Relaxed structures from a DFT study of the gas-phase ligand exchange MoO2Cl2 + AlH(CH3)2 → MoH(O)2Cl + Al(CH3)2Cl

They can include metastable forms and fragments. Learned potentials proposed many of the starting structures.

The products' complex (1 Al, 2 C, 2 Cl, 7 H, 1 Mo and 2 O atoms, singlet), relaxed in ωB97X-D3(BJ):
15
pbc="F F F"
Mo -0.93 -1.384 1.738
Cl -2.835 -2.554 1.887
Cl 0.178 0.8 1.784
O 0.205 -2.187 2.62
O -0.572 -1.226 0.005
Al 0.29 0.304 -0.525
C -0.903 1.544 -1.425
H -1.887 1.602 -0.931
H -1.078 1.247 -2.474
H -0.484 2.565 -1.446
C 2.157 -0.038 -0.932
H 2.611 -0.733 -0.206
H 2.277 -0.483 -1.934
H 2.752 0.891 -0.918
H -1.779 -0.349 2.757

The reactants' complex (1 Al, 2 C, 2 Cl, 7 H, 1 Mo and 2 O atoms, singlet), relaxed in ωB97X-D3(BJ):
15
pbc="F F F"
Mo -0.813 -1.549 1.512
Cl -2.845 -0.645 1.777
Cl 0.783 -1.279 3.061
O -1.179 -3.147 1.757
O -0.23 -1.502 -0.108
Al 0.188 0.393 -0.337
C -1.112 1.123 -1.588
H -1.111 2.227 -1.572
H -2.138 0.795 -1.353
H -0.894 0.817 -2.625
C 2.126 0.549 -0.429
H 2.454 1.594 -0.293
H 2.625 -0.052 0.35
H 2.515 0.215 -1.406
H -0.37 0.462 1.256
